Relaxed structures from a DFT study of NO adsorbed on Ni/Si-terminated NiSi(111)

They can include metastable forms and reference structures, such as a clean host or a free molecule. Learned potentials proposed many of the starting structures, and made any amorphous part.

A slab (NNi42OSi48), relaxed in rev-vdW-DF2 with the first 51 atoms held:
92
Lattice="12.2077 0 0 -3.6401 9.4845 0 0 0 22.5" pbc="T T F"
Si 10.925 0.632 6
Si 5.643 3.794 6
Si 0.36 6.955 6
Ni 10.224 2.833 6.214
Ni 4.942 5.995 6.214
Ni -0.341 9.156 6.214
Si 5.426 0.475 6.349
Si 0.144 3.637 6.349
Si 7.069 6.798 6.349
Si 1.746 1.488 6.425
Si 8.671 4.65 6.425
Si 3.389 7.811 6.425
Ni 3.874 2.291 6.56
Ni -1.409 5.453 6.56
Ni 5.516 8.614 6.56
Si 8.455 1.331 6.774
Si 3.172 4.492 6.774
Si -2.11 7.654 6.774
Ni 6.365 2.25 7.511
Ni 1.083 5.412 7.511
Ni 8.008 8.573 7.511
Ni -0.119 1.743 7.78
Ni 6.806 4.905 7.78
Ni 1.523 8.066 7.78
Si 9.998 2.662 8.517
Si 4.716 5.824 8.517
Si -0.567 8.985 8.517
Ni 2.372 1.702 8.731
Ni 9.297 4.863 8.731
Ni 4.015 8.025 8.731
Si 6.102 0.357 8.942
Si 4.499 2.505 8.866
Si 0.82 3.518 8.942
Si -0.783 5.667 8.866
Si 7.745 6.68 8.942
Si 6.142 8.828 8.866
Ni 8.229 1.16 9.077
Ni 2.947 4.321 9.077
Ni -2.336 7.483 9.077
Si 0.603 0.2 9.291
Si 7.528 3.361 9.291
Si 2.246 6.522 9.291
Ni 10.721 1.119 10.028
Ni 5.438 4.28 10.028
Ni 0.156 7.441 10.028
Ni 4.236 0.612 10.297
Ni -1.046 3.773 10.297
Ni 5.879 6.934 10.297
Si 2.147 1.531 11.033
Si 9.072 4.692 11.033
Si 3.789 7.854 11.033
Ni 1.448 3.723 11.209
Ni 8.368 6.864 11.218
Ni 6.705 0.563 11.343
Si 8.847 1.361 11.398
Si 3.579 4.504 11.407
Si -1.706 7.652 11.41
Si 5.17 2.368 11.522
Si -0.115 5.523 11.506
Si 6.835 8.688 11.457
Ni 0.382 0.007 11.569
Ni 7.304 3.165 11.6
Ni 2.022 6.323 11.575
Si -0.294 2.233 11.784
Si 6.587 5.395 11.789
Si 1.288 8.528 11.795
Ni 9.79 3.159 12.55
Ni -0.823 9.457 12.515
Ni 4.465 6.291 12.558
Ni 4.96 8.901 12.795
Ni 3.25 2.631 12.854
Ni -2.006 5.797 12.868
Si 1.239 3.486 13.617
Si 8.174 6.645 13.616
Ni 0.405 5.721 13.747
Ni 7.363 8.859 13.714
Ni 5.64 2.585 13.77
Si 3.026 9.442 13.802
Si 9.537 1.171 13.939
Si 7.905 3.491 13.872
Si 0.922 0.055 13.955
Ni -0.511 1.886 13.974
Ni 6.366 5.111 13.992
Si 2.54 6.369 13.953
Ni 1.124 8.222 14.021
Si 4.185 4.414 14.056
Si -1.101 7.601 14.057
Si 4.104 0.914 14.165
Si -1.109 4.088 14.273
Si 5.805 7.291 14.265
N 8.228 1.997 14.833
O 6.908 1.311 14.93

A slab (NNi42OSi48), relaxed in rev-vdW-DF2 with the first 51 atoms held:
92
Lattice="12.2077 0 0 -3.6401 9.4845 0 0 0 22.5" pbc="T T F"
Si 10.925 0.632 6
Si 5.643 3.794 6
Si 0.36 6.955 6
Ni 10.224 2.833 6.214
Ni 4.942 5.995 6.214
Ni -0.341 9.156 6.214
Si 5.426 0.475 6.349
Si 0.144 3.637 6.349
Si 7.069 6.798 6.349
Si 1.746 1.488 6.425
Si 8.671 4.65 6.425
Si 3.389 7.811 6.425
Ni 3.874 2.291 6.56
Ni -1.409 5.453 6.56
Ni 5.516 8.614 6.56
Si 8.455 1.331 6.774
Si 3.172 4.492 6.774
Si -2.11 7.654 6.774
Ni 6.365 2.25 7.511
Ni 1.083 5.412 7.511
Ni 8.008 8.573 7.511
Ni -0.119 1.743 7.78
Ni 6.806 4.905 7.78
Ni 1.523 8.066 7.78
Si 9.998 2.662 8.517
Si 4.716 5.824 8.517
Si -0.567 8.985 8.517
Ni 2.372 1.702 8.731
Ni 9.297 4.863 8.731
Ni 4.015 8.025 8.731
Si 6.102 0.357 8.942
Si 4.499 2.505 8.866
Si 0.82 3.518 8.942
Si -0.783 5.667 8.866
Si 7.745 6.68 8.942
Si 6.142 8.828 8.866
Ni 8.229 1.16 9.077
Ni 2.947 4.321 9.077
Ni -2.336 7.483 9.077
Si 0.603 0.2 9.291
Si 7.528 3.361 9.291
Si 2.246 6.522 9.291
Ni 10.721 1.119 10.028
Ni 5.438 4.28 10.028
Ni 0.156 7.441 10.028
Ni 4.236 0.612 10.297
Ni -1.046 3.773 10.297
Ni 5.879 6.934 10.297
Si 2.147 1.531 11.033
Si 9.072 4.692 11.033
Si 3.789 7.854 11.033
Ni 6.712 0.55 11.226
Ni 1.446 3.74 11.249
Ni 8.356 6.865 11.237
Si 8.836 1.308 11.412
Si 3.584 4.509 11.417
Si -1.712 7.65 11.416
Si 5.178 2.364 11.487
Si -0.113 5.531 11.497
Si 6.801 8.679 11.512
Ni 7.317 3.159 11.584
Ni 2.013 6.327 11.595
Ni -3.258 9.481 11.583
Si -0.266 2.224 11.716
Si 6.579 5.386 11.789
Si 1.336 8.551 11.796
Ni 9.802 3.085 12.428
Ni -0.785 9.437 12.53
Ni 4.456 6.305 12.563
Ni 3.297 2.611 12.848
Ni -2.017 5.737 12.844
Ni 4.932 8.984 12.932
Si 8.166 6.553 13.641
Si 6.562 0.305 13.669
Ni 5.746 2.535 13.716
Si 1.26 3.408 13.667
Ni -0.364 1.747 13.844
Ni 0.364 5.588 13.781
Ni 7.369 8.802 13.755
Si 9.637 1.241 14.032
Si 7.839 3.388 13.958
Ni 6.349 5.066 13.986
Si 2.514 6.305 13.96
Si -1.052 7.51 14.016
Ni 1.142 8.156 13.978
Si -2.681 9.374 13.958
Si 4.175 4.387 14.051
Si 4.219 0.898 14.207
Si -1.234 3.951 14.2
Si 5.801 7.251 14.255
N 8.921 2.549 15.146
O 10.025 3.463 15.561

A slab (NNi42OSi48), relaxed in rev-vdW-DF2 with the first 51 atoms held:
92
Lattice="12.2077 0 0 -3.6401 9.4845 0 0 0 22.5" pbc="T T F"
Si 10.925 0.632 6
Si 5.643 3.794 6
Si 0.36 6.955 6
Ni 10.224 2.833 6.214
Ni 4.942 5.995 6.214
Ni -0.341 9.156 6.214
Si 5.426 0.475 6.349
Si 0.144 3.637 6.349
Si 7.069 6.798 6.349
Si 1.746 1.488 6.425
Si 8.671 4.65 6.425
Si 3.389 7.811 6.425
Ni 3.874 2.291 6.56
Ni -1.409 5.453 6.56
Ni 5.516 8.614 6.56
Si 8.455 1.331 6.774
Si 3.172 4.492 6.774
Si -2.11 7.654 6.774
Ni 6.365 2.25 7.511
Ni 1.083 5.412 7.511
Ni 8.008 8.573 7.511
Ni -0.119 1.743 7.78
Ni 6.806 4.905 7.78
Ni 1.523 8.066 7.78
Si 9.998 2.662 8.517
Si 4.716 5.824 8.517
Si -0.567 8.985 8.517
Ni 2.372 1.702 8.731
Ni 9.297 4.863 8.731
Ni 4.015 8.025 8.731
Si 6.102 0.357 8.942
Si 4.499 2.505 8.866
Si 0.82 3.518 8.942
Si -0.783 5.667 8.866
Si 7.745 6.68 8.942
Si 6.142 8.828 8.866
Ni 8.229 1.16 9.077
Ni 2.947 4.321 9.077
Ni -2.336 7.483 9.077
Si 0.603 0.2 9.291
Si 7.528 3.361 9.291
Si 2.246 6.522 9.291
Ni 10.721 1.119 10.028
Ni 5.438 4.28 10.028
Ni 0.156 7.441 10.028
Ni 4.236 0.612 10.297
Ni -1.046 3.773 10.297
Ni 5.879 6.934 10.297
Si 2.147 1.531 11.033
Si 9.072 4.692 11.033
Si 3.789 7.854 11.033
Ni 1.441 3.716 11.225
Ni 6.697 0.574 11.31
Ni 8.342 6.891 11.302
Si 8.855 1.396 11.391
Si 3.584 4.52 11.43
Si -1.702 7.653 11.426
Si 6.847 8.72 11.368
Si 5.155 2.386 11.486
Ni 7.305 3.165 11.544
Si -0.112 5.522 11.506
Ni 0.418 0.012 11.572
Ni 2.02 6.322 11.565
Si -0.323 2.229 11.806
Si 6.583 5.371 11.827
Si 1.324 8.525 11.788
Ni -0.759 9.463 12.536
Ni 4.472 6.326 12.583
Ni 4.99 8.929 12.637
Ni 9.693 3.107 12.717
Ni 3.281 2.621 12.873
Ni -2.006 5.755 12.867
Si 1.26 3.464 13.626
Ni 7.46 8.779 13.555
Ni 5.747 2.53 13.709
Ni 0.436 5.712 13.733
Si 8.166 6.551 13.693
Si 6.506 0.285 13.785
Si 0.982 0.051 13.932
Si 7.778 3.521 13.861
Si 2.563 6.441 13.934
Si 9.623 1.042 13.993
Ni -0.482 1.854 14.008
Si 4.147 4.428 14.047
Si -1.063 7.563 14.033
Ni 1.142 8.23 14
Ni 6.285 5.179 14.059
Si 4.143 0.952 14.288
Si -1.058 4.088 14.293
Si 5.735 7.42 14.257
N 8.133 0.099 14.591
O 4.839 8.399 15.4

A slab (NNi42OSi48), relaxed in rev-vdW-DF2 with the first 51 atoms held:
92
Lattice="12.2077 0 0 -3.6401 9.4845 0 0 0 22.5" pbc="T T F"
Si 10.925 0.632 6
Si 5.643 3.794 6
Si 0.36 6.955 6
Ni 10.224 2.833 6.214
Ni 4.942 5.995 6.214
Ni -0.341 9.156 6.214
Si 5.426 0.475 6.349
Si 0.144 3.637 6.349
Si 7.069 6.798 6.349
Si 1.746 1.488 6.425
Si 8.671 4.65 6.425
Si 3.389 7.811 6.425
Ni 3.874 2.291 6.56
Ni -1.409 5.453 6.56
Ni 5.516 8.614 6.56
Si 8.455 1.331 6.774
Si 3.172 4.492 6.774
Si -2.11 7.654 6.774
Ni 6.365 2.25 7.511
Ni 1.083 5.412 7.511
Ni 8.008 8.573 7.511
Ni -0.119 1.743 7.78
Ni 6.806 4.905 7.78
Ni 1.523 8.066 7.78
Si 9.998 2.662 8.517
Si 4.716 5.824 8.517
Si -0.567 8.985 8.517
Ni 2.372 1.702 8.731
Ni 9.297 4.863 8.731
Ni 4.015 8.025 8.731
Si 6.102 0.357 8.942
Si 4.499 2.505 8.866
Si 0.82 3.518 8.942
Si -0.783 5.667 8.866
Si 7.745 6.68 8.942
Si 6.142 8.828 8.866
Ni 8.229 1.16 9.077
Ni 2.947 4.321 9.077
Ni -2.336 7.483 9.077
Si 0.603 0.2 9.291
Si 7.528 3.361 9.291
Si 2.246 6.522 9.291
Ni 10.721 1.119 10.028
Ni 5.438 4.28 10.028
Ni 0.156 7.441 10.028
Ni 4.236 0.612 10.297
Ni -1.046 3.773 10.297
Ni 5.879 6.934 10.297
Si 2.147 1.531 11.033
Si 9.072 4.692 11.033
Si 3.789 7.854 11.033
Ni 1.439 3.723 11.213
Ni 8.391 6.871 11.227
Ni 6.712 0.578 11.305
Si 8.857 1.357 11.404
Si 5.154 2.38 11.444
Si 3.572 4.509 11.41
Si -1.682 7.679 11.433
Si 6.871 8.686 11.428
Si -0.113 5.529 11.508
Ni 0.41 0.014 11.577
Ni 7.317 3.164 11.597
Ni 2.023 6.331 11.575
Si -0.313 2.238 11.794
Si 6.598 5.393 11.79
Si 1.327 8.539 11.8
Ni 4.467 6.294 12.522
Ni 2.876 0.003 12.566
Ni 9.706 3.135 12.641
Ni 4.97 8.857 12.7
Ni 3.249 2.649 12.838
Ni -2 5.807 12.878
Ni 5.677 2.706 13.601
Si 1.247 3.482 13.621
Si 8.17 6.603 13.643
Ni 0.429 5.729 13.744
Ni 7.412 8.839 13.67
Si 6.757 0.474 13.81
Si 0.954 0.091 13.948
Si 9.579 1.079 13.948
Si 2.571 6.407 13.939
Ni -0.513 1.892 13.987
Si 7.823 3.54 14.002
Ni 6.313 5.173 13.985
Ni 1.208 8.268 14.022
Si 4.317 0.991 14.14
Si 4.145 4.461 14.064
Si -1.028 7.617 14.057
Si 5.793 7.34 14.221
Si -1.093 4.101 14.252
N 8.081 1.193 14.883
O 7.948 2.574 15.416
